Relaxed structures from a DFT study of C on O's site in HfZrO4 (P-1)

They can include metastable forms and reference structures, such as a clean host or a free molecule. Learned potentials proposed many of the starting structures, and made any amorphous part.

A periodic cell (CHf12O47Zr12, charge -2), relaxed in r2SCAN:
72
Lattice="-6.0065 5.1987 -5.2178 -6.0416 -5.2094 -5.2139 -3.3502 0.0228 10.493" pbc="T T T"
O -8.465 -0.858 -6.944
Zr -10.194 0.252 -6.831
Hf -7.327 -2.39 -6.304
Hf -7.329 2.824 -6.28
O -9.045 1.776 -5.977
O -10.935 -1.297 -5.282
O -6.316 -3.907 -5.127
O -11.396 1.313 -5.054
O -6.252 1.298 -5.08
O -8.093 -1.761 -4.364
O -8.066 3.482 -4.375
Hf -9.824 -2.8 -4.113
Hf -9.797 2.395 -4.107
Zr -12.027 -0.205 -3.683
Zr -6.906 -0.22 -3.671
O -8.641 0.876 -3.394
O -5.325 -1.352 -2.676
O -10.45 -1.342 -2.691
O -5.345 3.78 -2.68
O -5.819 1.335 -2.46
O -10.953 1.365 -2.456
O -5.999 -3.812 -2.443
O -2.49 -0.862 -1.773
O -7.633 -0.855 -1.739
O -12.727 -0.818 -1.701
O -7.613 4.345 -1.739
Zr -9.37 0.232 -1.467
Zr -4.231 0.219 -1.497
Zr -14.463 0.259 -1.433
Hf -6.467 -2.385 -1.039
Hf -6.435 2.824 -1.046
O -8.214 -3.428 -0.765
O -8.162 1.756 -0.772
O -3.052 1.772 -0.815
O -10.006 -1.279 -0.09
O -4.881 -1.26 -0.07
O -10.472 1.316 0.136
O -5.36 1.276 0.144
O -12.274 -1.871 0.895
O -7.206 -1.746 0.884
O -7.195 3.462 0.869
Hf -8.95 -2.802 1.15
Hf -8.925 2.401 1.13
Zr -0.825 -0.182 1.549
Zr -11.207 -0.179 1.578
Zr -6.017 -0.207 1.56
C -13.02 0.743 1.702
O -7.789 -4.356 1.808
O -7.758 0.871 1.808
O -2.634 0.86 1.796
O -4.432 -1.351 2.54
O -9.491 -1.384 2.592
O -9.544 3.864 2.556
O -10.091 -3.846 2.768
O -10.038 1.386 2.786
O -4.922 1.383 2.753
O -6.693 -0.776 3.5
Zr -3.327 0.24 3.73
Zr -8.486 0.237 3.752
Hf -5.584 -2.362 4.18
Hf -5.55 2.826 4.187
O -7.394 -3.281 4.312
O -7.306 1.793 4.432
O -3.98 -1.253 5.152
O -9.177 -1.192 5.169
O -9.096 3.952 5.176
O -4.473 1.278 5.368
O -6.315 -1.712 6.062
Hf -8.067 -2.81 6.364
Hf -8.013 2.408 6.37
Zr -5.123 -0.212 6.785
O -6.886 0.851 7.054

A periodic cell (CHf12O47Zr12), relaxed in r2SCAN:
72
Lattice="-6.0065 5.1987 -5.2178 -6.0416 -5.2094 -5.2139 -3.3502 0.0228 10.493" pbc="T T T"
O -8.617 -0.981 -6.984
Zr -10.406 0.117 -6.725
O -9.036 1.684 -6.494
Hf -7.365 -2.396 -6.28
O -10.964 -1.357 -5.282
O -6.254 -3.933 -5.082
O -11.302 1.267 -5.082
O -6.242 1.295 -5.096
O -8.147 3.395 -4.522
O -8.126 -1.753 -4.378
Hf -9.842 -2.83 -4.096
Hf -9.866 2.433 -4.053
Hf -4.681 -2.791 -4.037
Zr -12.065 -0.23 -3.654
Zr -6.938 -0.207 -3.712
O -8.679 0.887 -3.472
O -5.336 3.869 -2.756
O -10.484 -1.342 -2.695
O -5.353 -1.329 -2.695
O -5.925 -3.88 -2.49
O -5.822 1.365 -2.487
O -10.96 1.359 -2.43
O -12.822 -0.939 -1.807
O -7.666 -0.887 -1.801
O -2.496 -0.844 -1.819
O -7.653 4.262 -1.842
Zr -9.388 0.208 -1.474
Zr -4.225 0.239 -1.502
Zr -14.479 0.258 -1.429
Hf -6.484 -2.373 -1.086
Hf -6.484 2.786 -1.07
O -8.153 1.695 -0.762
O -8.148 -3.518 -0.731
O -3.021 1.7 -0.734
O -10.004 -1.289 -0.106
O -4.882 -1.308 -0.1
O -5.364 1.258 0.134
O -10.455 1.3 0.19
O -7.235 -1.695 0.772
O -12.42 -1.587 0.809
O -7.257 3.539 0.779
Hf -8.946 -2.768 1.147
Hf -8.896 2.374 1.138
Zr -6.02 -0.232 1.537
Zr -0.948 -0.245 1.465
Zr -11.213 -0.139 1.695
O -2.645 0.845 1.812
O -7.7 -4.208 1.927
O -7.65 0.932 1.857
O -4.428 -1.364 2.533
C -12.515 1.472 2.477
O -9.562 3.874 2.502
O -9.598 -1.311 2.555
O -10.036 -3.815 2.804
O -9.867 1.364 2.816
O -4.907 1.36 2.787
O -6.794 -1.008 3.369
Zr -8.414 0.211 3.785
Zr -3.329 0.232 3.75
Hf -10.652 2.846 4.075
Hf -5.576 -2.383 4.233
Hf -5.546 2.857 4.193
O -7.204 1.691 4.531
O -7.164 -3.634 4.726
O -4.019 -1.267 5.133
O -9.144 3.941 5.121
O -9.175 -1.245 5.166
O -4.448 1.32 5.404
O -6.44 -1.498 5.943
Hf -8.025 2.414 6.347
Zr -5.146 -0.175 6.772
O -6.817 1.008 7.139

A periodic cell (CHf12O47Zr12, atomic moments summing to 1.2 μB), relaxed in r2SCAN:
72
Lattice="-6.0065 5.1987 -5.2178 -6.0416 -5.2094 -5.2139 -3.3502 0.0228 10.493" pbc="T T T"
O -8.5 -0.88 -6.98
Zr -10.237 0.185 -6.706
Hf -7.364 -2.414 -6.306
Hf -7.338 2.81 -6.302
O -9.068 1.744 -6.043
O -10.913 -1.284 -5.302
O -6.326 -3.915 -5.111
O -11.383 1.272 -5.077
O -6.254 1.301 -5.095
O -8.1 -1.76 -4.377
O -8.087 3.457 -4.4
Hf -4.815 -2.725 -4.157
Hf -9.826 -2.822 -4.103
Hf -9.826 2.404 -4.118
Zr -12.041 -0.22 -3.661
Zr -6.944 -0.19 -3.688
O -8.671 0.877 -3.417
O -10.459 -1.357 -2.689
O -5.362 -1.318 -2.7
O -5.297 3.85 -2.706
O -5.836 -3.828 -2.476
O -10.969 1.363 -2.461
O -5.827 1.373 -2.481
O -7.644 -0.857 -1.752
O -2.503 -0.865 -1.777
O -7.608 4.336 -1.763
O -12.746 -0.839 -1.71
Zr -9.377 0.229 -1.483
Zr -4.24 0.224 -1.506
Zr -14.494 0.233 -1.45
Hf -6.476 -2.383 -1.059
Hf -6.452 2.815 -1.057
O -8.188 -3.466 -0.779
O -8.181 1.759 -0.786
O -3.064 1.76 -0.808
O -9.989 -1.297 -0.082
O -4.894 -1.277 -0.096
O -10.491 1.271 0.149
O -5.366 1.276 0.141
O -12.297 -1.789 0.886
O -7.198 -1.768 0.861
O -7.186 3.447 0.856
Hf -8.925 -2.842 1.127
Hf -8.925 2.399 1.122
Zr -6.026 -0.215 1.549
Zr -0.877 -0.213 1.531
Zr -11.049 -0.276 1.574
C -12.94 0.815 1.632
O -7.786 -4.368 1.818
O -7.772 0.858 1.809
O -2.625 0.864 1.805
O -4.437 -1.355 2.525
O -9.514 -1.4 2.577
O -9.554 3.844 2.552
O -10.093 -3.858 2.766
O -10.055 1.357 2.773
O -4.926 1.365 2.753
O -6.712 -0.814 3.497
Zr -3.347 0.218 3.73
Zr -8.463 0.252 3.757
Hf -5.597 -2.385 4.182
Hf -5.549 2.822 4.175
O -7.377 -3.353 4.383
O -7.294 1.791 4.445
O -9.186 -1.203 5.146
O -4.011 -1.278 5.152
O -9.113 3.955 5.173
O -4.47 1.273 5.364
O -6.347 -1.752 6.093
Hf -8.022 2.417 6.367
Zr -5.14 -0.219 6.788
O -6.885 0.867 7.047

A periodic cell (CHf12O47Zr12, charge +2), relaxed in r2SCAN:
72
Lattice="-6.0065 5.1987 -5.2178 -6.0416 -5.2094 -5.2139 -3.3502 0.0228 10.493" pbc="T T T"
O -11.02 -1.059 -8.181
O -8.484 -0.833 -6.99
Zr -10.234 0.204 -6.586
Hf -7.359 -2.414 -6.325
Hf -7.397 2.848 -6.333
O -9.078 1.756 -6.044
O -10.967 -1.311 -5.332
O -6.388 -3.884 -5.163
O -6.241 1.223 -5.112
O -11.379 1.29 -5.037
O -8.134 -1.715 -4.428
O -8.092 3.478 -4.419
Hf -9.81 -2.841 -4.138
Hf -9.802 2.415 -4.094
Zr -12.062 -0.211 -3.66
Zr -6.954 -0.249 -3.695
O -8.654 0.893 -3.373
O -10.449 -1.369 -2.712
O -5.361 -1.304 -2.726
O -5.705 -3.81 -2.473
O -5.803 1.54 -2.504
O -10.959 1.343 -2.419
O -12.775 -0.928 -1.79
O -7.665 -0.888 -1.768
O -2.532 -0.828 -1.8
O -7.465 4.308 -1.831
Zr -9.4 0.194 -1.477
Zr -4.253 0.248 -1.526
Zr -14.481 0.195 -1.433
Hf -6.444 -2.369 -1.059
Hf -6.549 2.744 -0.941
O -8.151 -3.502 -0.759
O -3.068 1.768 -0.817
O -8.215 1.696 -0.711
O -4.9 -1.27 -0.096
O -10.16 -1.328 -0.027
O -5.38 1.257 0.144
O -10.512 1.262 0.199
O -7.243 -1.717 0.833
O -12.706 -1.151 0.833
O -7.249 3.474 0.868
Hf -8.929 -2.855 1.118
Hf -8.956 2.403 1.174
Zr -0.847 -0.18 1.448
C -13.541 -0.135 1.441
Zr -11.028 -0.187 1.649
Zr -6.031 -0.24 1.556
O -2.573 0.893 1.815
O -7.763 -4.323 1.868
O -7.743 0.905 1.902
O -4.426 -1.355 2.528
O -9.594 3.867 2.532
O -9.535 -1.348 2.55
O -10.078 -3.843 2.742
O -4.881 1.348 2.732
O -10.078 1.365 2.79
O -6.715 -0.858 3.523
Zr -3.273 0.192 3.715
Zr -8.433 0.218 3.789
Hf -5.503 2.779 4.056
Hf -5.571 -2.405 4.203
O -7.301 -3.461 4.477
O -7.216 1.778 4.529
O -4 -1.283 5.14
O -9.19 3.868 5.098
O -9.111 -1.317 5.175
O -4.475 1.282 5.334
O -6.301 -1.868 6.177
Hf -8.106 -2.85 6.315
Hf -8.103 2.357 6.295
Zr -5.147 -0.206 6.763
O -6.844 0.968 7.044

A periodic cell (CHf12O47Zr12, charge +4), relaxed in r2SCAN:
72
Lattice="-6.0065 5.1987 -5.2178 -6.0416 -5.2094 -5.2139 -3.3502 0.0228 10.493" pbc="T T T"
O -8.565 -0.757 -7.052
O -9.086 1.93 -6.838
Zr -10.396 0.029 -6.724
Hf -7.472 -2.375 -6.349
O -10.984 -1.317 -5.309
O -6.416 -3.948 -5.171
O -11.215 1.27 -5.156
O -6.271 1.293 -5.147
O -8.127 3.318 -4.507
O -8.115 -1.776 -4.427
Hf -5.072 -2.786 -4.215
Hf -9.849 -2.833 -4.116
Hf -9.885 2.454 -4.028
Zr -12.067 -0.243 -3.673
Zr -6.976 -0.172 -3.701
O -8.718 0.853 -3.501
O -10.488 -1.372 -2.717
O -5.383 -1.377 -2.718
O -5.325 3.839 -2.712
O -5.806 -3.929 -2.591
O -5.821 1.342 -2.512
O -10.981 1.36 -2.473
O -7.659 -0.889 -1.796
O -7.684 4.248 -1.837
O -12.749 -0.853 -1.742
O -2.342 -0.668 -1.641
Zr -14.456 0.245 -1.453
Zr -9.377 0.172 -1.515
Zr -4.224 0.182 -1.499
Hf -6.461 -2.382 -1.074
Hf -6.503 2.747 -1.07
O -3.16 1.849 -0.899
O -8.114 -3.543 -0.761
O -8.225 1.722 -0.786
O -10.001 -1.301 -0.087
O -4.851 -1.306 -0.095
O -10.522 1.234 0.131
O -5.388 1.249 0.136
O -7.176 -1.731 0.803
O -7.264 3.505 0.801
O -12.36 -1.69 0.901
Hf -8.889 -2.805 1.099
Hf -8.926 2.383 1.11
Zr -11.04 -0.27 1.526
Zr -1.007 -0.297 1.493
Zr -6.028 -0.197 1.562
O -2.68 0.826 1.784
O -7.737 0.877 1.848
O -7.7 -4.24 1.921
C -12.44 1.863 2.341
O -9.585 -1.34 2.527
O -4.46 -1.371 2.57
O -9.473 3.884 2.574
O -10.059 -3.812 2.738
O -10.025 1.388 2.732
O -4.932 1.341 2.783
O -6.771 -0.941 3.57
Zr -8.445 0.242 3.75
Zr -3.368 0.215 3.759
Hf -5.567 -2.482 4.143
Hf -5.559 2.813 4.169
Hf -10.52 2.917 4.158
O -7.285 1.776 4.468
O -7.279 -3.482 4.718
O -9.19 -1.261 5.15
O -4.229 -1.303 5.235
O -9.075 3.962 5.202
O -4.429 1.304 5.381
Hf -8.017 2.367 6.36
O -6.215 -2.273 6.843
Zr -5.057 -0.091 6.89
O -6.906 0.725 6.971

A periodic cell (CHf12O47Zr12, charge -1, atomic moments summing to 0.6 μB), relaxed in r2SCAN:
72
Lattice="-6.0065 5.1987 -5.2178 -6.0416 -5.2094 -5.2139 -3.3502 0.0228 10.493" pbc="T T T"
O -8.467 -0.861 -6.943
Zr -10.199 0.244 -6.743
Hf -7.338 -2.397 -6.3
Hf -7.319 2.829 -6.29
O -9.052 1.777 -6.018
O -10.925 -1.29 -5.291
O -6.308 -3.913 -5.11
O -11.38 1.299 -5.064
O -6.253 1.302 -5.087
O -8.093 -1.761 -4.364
O -8.075 3.47 -4.387
Hf -9.825 -2.805 -4.108
Hf -9.809 2.41 -4.108
Zr -12.03 -0.211 -3.672
Zr -6.921 -0.206 -3.676
O -8.654 0.88 -3.408
O -10.451 -1.345 -2.688
O -5.336 -1.338 -2.682
O -5.308 3.837 -2.7
O -5.951 -3.823 -2.453
O -10.957 1.368 -2.455
O -5.816 1.364 -2.471
O -2.491 -0.857 -1.77
O -7.634 -0.851 -1.744
O -12.729 -0.822 -1.702
O -7.616 4.338 -1.75
Zr -9.369 0.236 -1.473
Zr -4.233 0.224 -1.498
Zr -14.466 0.259 -1.437
Hf -6.437 2.829 -1.052
Hf -6.472 -2.384 -1.048
O -8.205 -3.441 -0.768
O -8.164 1.76 -0.776
O -3.053 1.767 -0.81
O -10 -1.283 -0.08
O -4.885 -1.264 -0.079
O -10.472 1.297 0.142
O -5.363 1.278 0.143
O -12.284 -1.826 0.906
O -7.2 -1.751 0.879
O -7.19 3.46 0.863
Hf -8.935 -2.819 1.149
Hf -8.921 2.405 1.126
Zr -0.859 -0.191 1.548
Zr -11.123 -0.223 1.57
Zr -6.02 -0.205 1.56
C -12.985 0.752 1.68
O -7.785 -4.363 1.81
O -7.764 0.871 1.816
O -2.639 0.86 1.802
O -4.437 -1.351 2.537
O -9.492 -1.391 2.592
O -9.542 3.86 2.558
O -10.093 -3.854 2.77
O -10.051 1.377 2.777
O -4.924 1.382 2.758
O -6.69 -0.774 3.517
Zr -3.338 0.235 3.737
Zr -8.475 0.246 3.759
Hf -5.596 -2.376 4.18
Hf -5.548 2.827 4.185
O -7.408 -3.275 4.312
O -7.302 1.802 4.442
O -4.002 -1.26 5.157
O -9.176 -1.196 5.172
O -9.102 3.96 5.177
O -4.474 1.282 5.374
O -6.317 -1.772 6.105
Hf -8.111 -2.763 6.356
Hf -8.017 2.417 6.372
Zr -5.128 -0.213 6.792
O -6.887 0.851 7.045

A periodic cell (CHf12O47Zr12, charge +1, atomic moments summing to 0.7 μB), relaxed in r2SCAN:
72
Lattice="-6.0065 5.1987 -5.2178 -6.0416 -5.2094 -5.2139 -3.3502 0.0228 10.493" pbc="T T T"
O -8.581 -0.949 -6.996
Zr -10.378 0.042 -6.697
O -9.059 1.714 -6.597
Hf -7.369 -2.415 -6.276
O -10.964 -1.372 -5.275
O -6.268 -3.922 -5.088
O -11.259 1.252 -5.085
O -6.259 1.294 -5.111
O -8.147 3.395 -4.513
O -8.131 -1.749 -4.389
Hf -9.84 -2.84 -4.089
Hf -9.876 2.446 -4.019
Zr -6.951 -0.207 -3.702
Zr -12.062 -0.237 -3.649
O -8.682 0.89 -3.469
O -10.479 -1.35 -2.687
O -5.358 -1.326 -2.697
O -5.327 3.845 -2.731
O -5.825 -3.891 -2.502
O -5.831 1.354 -2.489
O -10.959 1.367 -2.427
O -12.808 -0.927 -1.79
O -7.673 -0.9 -1.797
O -2.485 -0.842 -1.811
O -7.646 4.263 -1.835
Zr -9.391 0.206 -1.479
Zr -4.23 0.229 -1.499
Zr -14.473 0.26 -1.433
Hf -6.46 -2.38 -1.09
Hf -6.496 2.767 -1.062
O -8.178 1.698 -0.76
O -8.126 -3.526 -0.733
O -3.031 1.708 -0.743
O -10.029 -1.275 -0.076
O -4.873 -1.316 -0.095
O -5.369 1.251 0.137
O -10.49 1.292 0.2
O -7.223 -1.704 0.769
O -12.421 -1.603 0.83
O -7.25 3.522 0.793
Hf -8.922 -2.79 1.137
Hf -8.917 2.388 1.135
Zr -6.038 -0.224 1.541
Zr -0.932 -0.241 1.485
Zr -11.161 -0.212 1.636
O -2.622 0.857 1.824
O -7.696 -4.223 1.92
O -7.693 0.927 1.86
O -9.597 -1.321 2.541
C -12.55 1.548 2.498
O -9.543 3.878 2.529
O -4.444 -1.347 2.55
O -10.032 -3.817 2.795
O -9.958 1.369 2.792
O -4.911 1.357 2.783
O -6.811 -0.984 3.378
Zr -8.439 0.229 3.768
Zr -3.326 0.233 3.754
Hf -10.62 2.884 4.109
Hf -5.579 -2.366 4.224
Hf -5.552 2.842 4.186
O -7.226 1.703 4.52
O -7.18 -3.601 4.694
O -4.009 -1.271 5.147
O -9.13 3.954 5.147
O -9.164 -1.25 5.167
O -4.439 1.32 5.394
O -6.427 -1.494 5.941
Hf -8.054 -2.717 6.389
Hf -8.035 2.397 6.356
Zr -5.137 -0.166 6.78
O -6.821 0.995 7.133

A periodic cell (CHf12O47Zr12, charge +3, atomic moments summing to 0.7 μB), relaxed in r2SCAN:
72
Lattice="-6.0065 5.1987 -5.2178 -6.0416 -5.2094 -5.2139 -3.3502 0.0228 10.493" pbc="T T T"
O -8.574 -0.782 -7.04
O -9.086 1.897 -6.939
Zr -10.387 0.077 -6.751
Hf -7.443 -2.377 -6.334
O -10.97 -1.293 -5.318
O -6.404 -3.951 -5.15
O -11.208 1.284 -5.14
O -6.276 1.29 -5.129
O -8.148 3.32 -4.522
O -8.115 -1.765 -4.417
Hf -5.008 -2.801 -4.151
Hf -9.848 -2.823 -4.114
Hf -9.894 2.463 -3.999
Zr -12.065 -0.234 -3.665
Zr -6.965 -0.178 -3.693
O -8.714 0.865 -3.484
O -10.485 -1.363 -2.709
O -5.38 -1.364 -2.694
O -5.326 3.86 -2.723
O -5.859 -3.914 -2.558
O -5.818 1.357 -2.503
O -10.992 1.365 -2.443
O -7.659 -0.885 -1.782
O -7.685 4.247 -1.839
O -12.763 -0.865 -1.75
O -2.374 -0.703 -1.675
Zr -14.48 0.235 -1.451
Zr -9.374 0.185 -1.501
Zr -4.228 0.194 -1.498
Hf -6.467 -2.379 -1.062
Hf -6.489 2.767 -1.069
O -3.136 1.834 -0.875
O -8.13 -3.53 -0.755
O -8.197 1.72 -0.777
O -10.003 -1.295 -0.084
O -4.862 -1.293 -0.078
O -10.482 1.239 0.139
O -5.381 1.258 0.144
O -7.184 -1.736 0.823
O -7.243 3.5 0.807
O -12.369 -1.675 0.889
Hf -8.908 -2.805 1.114
Hf -8.909 2.378 1.123
Zr -1.007 -0.294 1.484
Zr -11.067 -0.235 1.552
Zr -6.023 -0.2 1.575
O -2.685 0.828 1.78
O -7.715 0.875 1.85
O -7.721 -4.263 1.898
C -12.425 1.754 2.17
O -9.584 -1.345 2.547
O -4.461 -1.366 2.587
O -9.492 3.871 2.563
O -10.076 -3.829 2.743
O -9.964 1.379 2.754
O -4.93 1.351 2.786
O -6.749 -0.927 3.59
Zr -8.441 0.235 3.771
Zr -3.369 0.217 3.761
Hf -10.568 2.878 4.122
Hf -5.587 -2.487 4.203
Hf -5.558 2.824 4.179
O -7.279 1.774 4.478
O -7.312 -3.494 4.654
O -9.176 -1.257 5.169
O -4.179 -1.285 5.219
O -9.104 3.95 5.188
O -4.443 1.301 5.386
Hf -8.023 2.387 6.358
O -6.206 -2.276 6.663
Zr -5.079 -0.127 6.876
O -6.907 0.755 6.982

A periodic cell (CHf12O47Zr12, charge +6), relaxed in r2SCAN:
72
Lattice="-6.0065 5.1987 -5.2178 -6.0416 -5.2094 -5.2139 -3.3502 0.0228 10.493" pbc="T T T"
O -8.613 -1.089 -7.241
Zr -10.323 0.066 -6.61
Hf -7.354 -2.516 -6.265
Hf -7.432 2.795 -6.285
O -9.05 1.587 -6.078
O -10.967 -1.336 -5.279
O -6.156 -3.931 -5.144
O -11.386 1.23 -5.067
O -6.282 1.223 -5.102
O -8.174 -1.693 -4.512
O -8.116 3.456 -4.437
Hf -9.82 -2.857 -4.127
Hf -4.823 -2.631 -4.071
Hf -9.822 2.384 -4.14
Hf -4.91 2.285 -4.049
Zr -6.997 -0.254 -3.697
Zr -12.024 -0.183 -3.601
O -8.658 0.877 -3.366
O -10.46 -1.364 -2.674
O -5.414 -1.34 -2.677
O -5.305 3.797 -2.687
O -5.608 -3.899 -2.51
O -5.927 1.316 -2.461
O -10.922 1.408 -2.468
O -7.724 -0.988 -1.804
O -2.579 -0.942 -1.839
O -7.61 4.268 -1.788
O -12.752 -0.894 -1.621
Zr -9.345 0.139 -1.555
Zr -14.609 0.059 -1.497
Zr -4.255 0.203 -1.478
Hf -6.457 -2.427 -1.027
Hf -6.509 2.759 -1.033
O -8.124 -3.542 -0.683
O -3.004 1.631 -0.731
O -8.357 1.693 -0.633
O -4.91 -1.323 -0.1
O -10.25 -1.337 0.095
C -12.315 0.974 0.135
O -11.012 1.137 0.098
O -5.387 1.263 0.123
O -7.257 -1.71 0.825
O -7.167 3.475 0.903
Hf -8.904 -2.904 1.147
O -12.852 0.369 1.133
Hf -8.794 2.493 1.209
Zr -6.033 -0.215 1.497
Zr -0.883 -0.237 1.53
Zr -10.799 -0.301 1.853
O -2.495 0.969 1.885
O -7.743 -4.33 1.958
O -7.713 0.935 1.964
O -4.392 -1.295 2.473
O -9.598 3.85 2.588
O -9.404 -1.437 2.691
O -4.882 1.343 2.708
O -10.122 -3.901 2.754
O -10.037 1.331 2.758
O -6.686 -0.834 3.504
Zr -3.265 0.235 3.725
Zr -8.335 0.287 3.86
Hf -5.391 -2.199 4.038
Hf -5.479 2.718 4.068
O -7.039 -3.609 4.487
O -7.212 1.852 4.662
O -9.117 -1.289 5.217
O -3.978 -1.313 5.179
O -9.144 3.873 5.202
O -4.473 1.261 5.338
O -6.357 -1.817 6.073
Zr -5.209 -0.197 6.783
O -6.892 0.97 7.11

A periodic cell (CHf12O47Zr12, charge +5, atomic moments summing to 0.7 μB), relaxed in r2SCAN:
72
Lattice="-6.0065 5.1987 -5.2178 -6.0416 -5.2094 -5.2139 -3.3502 0.0228 10.493" pbc="T T T"
O -8.559 -0.785 -7.108
O -9.126 1.884 -6.854
Zr -10.358 0.012 -6.676
Hf -7.468 -2.394 -6.332
Hf -7.209 2.973 -6.213
O -10.987 -1.32 -5.288
O -6.389 -3.914 -5.152
O -6.299 1.292 -5.212
O -11.217 1.283 -5.139
O -8.156 -1.738 -4.456
O -8.145 3.388 -4.46
Hf -4.994 -2.746 -4.182
Hf -9.858 -2.83 -4.123
Hf -9.906 2.473 -4.012
Zr -12.059 -0.235 -3.667
Zr -6.993 -0.177 -3.706
O -8.713 0.879 -3.505
O -10.484 -1.374 -2.717
O -5.388 -1.365 -2.701
O -5.304 3.831 -2.688
O -5.692 -3.942 -2.606
O -5.828 1.345 -2.54
O -10.978 1.364 -2.481
O -7.653 -0.897 -1.801
O -7.672 4.275 -1.819
O -12.745 -0.855 -1.74
O -2.387 -0.705 -1.678
Zr -9.368 0.158 -1.536
Zr -4.251 0.181 -1.512
Zr -14.453 0.245 -1.447
Hf -6.441 -2.384 -1.06
Hf -6.489 2.761 -1.09
O -3.163 1.826 -0.893
O -8.22 1.741 -0.808
O -8.09 -3.55 -0.749
O -9.987 -1.356 -0.111
O -4.868 -1.282 -0.075
O -10.499 1.176 0.077
O -5.427 1.251 0.133
O -7.186 -1.716 0.817
O -7.255 3.498 0.8
O -12.364 -1.727 0.87
Hf -8.918 2.439 1.039
Hf -8.878 -2.832 1.092
Zr -11.023 -0.371 1.453
Zr -0.959 -0.232 1.544
Zr -6.064 -0.171 1.551
O -2.654 0.873 1.818
O -7.695 -4.245 1.931
O -7.935 0.857 1.907
C -11.903 1.879 2.418
O -9.571 -1.334 2.545
O -4.511 -1.346 2.57
O -10.533 1.587 2.552
O -9.468 3.865 2.614
O -10.067 -3.826 2.734
O -4.968 1.333 2.756
O -6.755 -0.926 3.656
Zr -3.368 0.224 3.747
Zr -8.384 0.17 3.813
Hf -5.57 2.795 4.142
Hf -5.55 -2.523 4.169
O -7.299 1.77 4.46
O -7.263 -3.503 4.721
O -9.189 -1.274 5.185
O -4.194 -1.323 5.231
O -9.079 3.99 5.249
O -4.426 1.276 5.363
Hf -8.025 2.355 6.354
O -6.225 -2.363 6.752
Zr -5.054 -0.105 6.881
O -6.912 0.71 6.95

A periodic cell (CHf12O47Zr12, charge -2), relaxed in r2SCAN:
72
Lattice="-6.0065 5.1987 -5.2178 -6.0416 -5.2094 -5.2139 -3.3502 0.0228 10.493" pbc="T T T"
O -8.53 -0.871 -7.023
Zr -10.257 0.235 -6.725
Hf -7.392 -2.401 -6.304
Hf -7.331 2.814 -6.287
O -9.044 1.737 -5.992
O -10.929 -1.273 -5.321
O -6.294 -3.935 -5.107
O -11.364 1.275 -5.077
O -6.224 1.271 -5.111
O -8.13 -1.746 -4.414
O -8.072 3.444 -4.385
Hf -9.818 -2.828 -4.143
Hf -9.805 2.383 -4.087
Zr -12.046 -0.216 -3.678
Zr -6.855 -0.274 -3.647
O -8.662 0.897 -3.367
O -10.487 -1.36 -2.711
C -5.315 -1.354 -2.677
O -5.291 3.85 -2.721
O -5.879 -3.947 -2.462
O -10.992 1.361 -2.46
O -5.839 1.414 -2.498
O -12.777 -0.866 -1.754
O -2.447 -0.848 -1.763
O -7.623 4.316 -1.769
O -7.743 -0.925 -1.743
Zr -4.301 0.132 -1.544
Zr -9.364 0.231 -1.5
Zr -14.5 0.25 -1.466
Hf -6.417 -2.359 -1.092
Hf -6.439 2.816 -1.071
O -8.205 -3.46 -0.785
O -8.171 1.752 -0.762
O -3.06 1.779 -0.805
O -10.055 -1.271 -0.085
O -4.88 -1.274 0.013
O -5.394 1.278 0.136
O -10.495 1.295 0.158
O -12.365 -1.711 0.838
O -7.231 -1.71 0.845
O -7.2 3.472 0.842
Hf -8.934 -2.795 1.101
Hf -8.92 2.402 1.127
Zr -0.873 -0.216 1.528
Zr -11.172 -0.204 1.557
Zr -6.017 -0.217 1.56
O -7.779 -4.322 1.81
O -7.759 0.892 1.833
O -2.631 0.859 1.8
O -12.883 0.905 1.863
O -9.583 -1.329 2.507
O -9.531 3.859 2.544
O -4.433 -1.36 2.563
O -10.061 -3.82 2.767
O -10.069 1.379 2.774
O -4.926 1.361 2.757
O -6.745 -0.853 3.48
Zr -3.334 0.239 3.739
Zr -8.493 0.234 3.751
Hf -5.579 -2.372 4.181
Hf -5.564 2.83 4.159
O -7.297 -3.442 4.418
O -7.276 1.754 4.453
O -9.153 -1.278 5.096
O -3.986 -1.256 5.153
O -9.105 3.951 5.163
O -4.483 1.297 5.371
O -6.3 -1.732 6.067
Hf -8.083 -2.767 6.387
Hf -8.03 2.397 6.369
Zr -5.135 -0.204 6.794
O -6.812 0.942 7.064
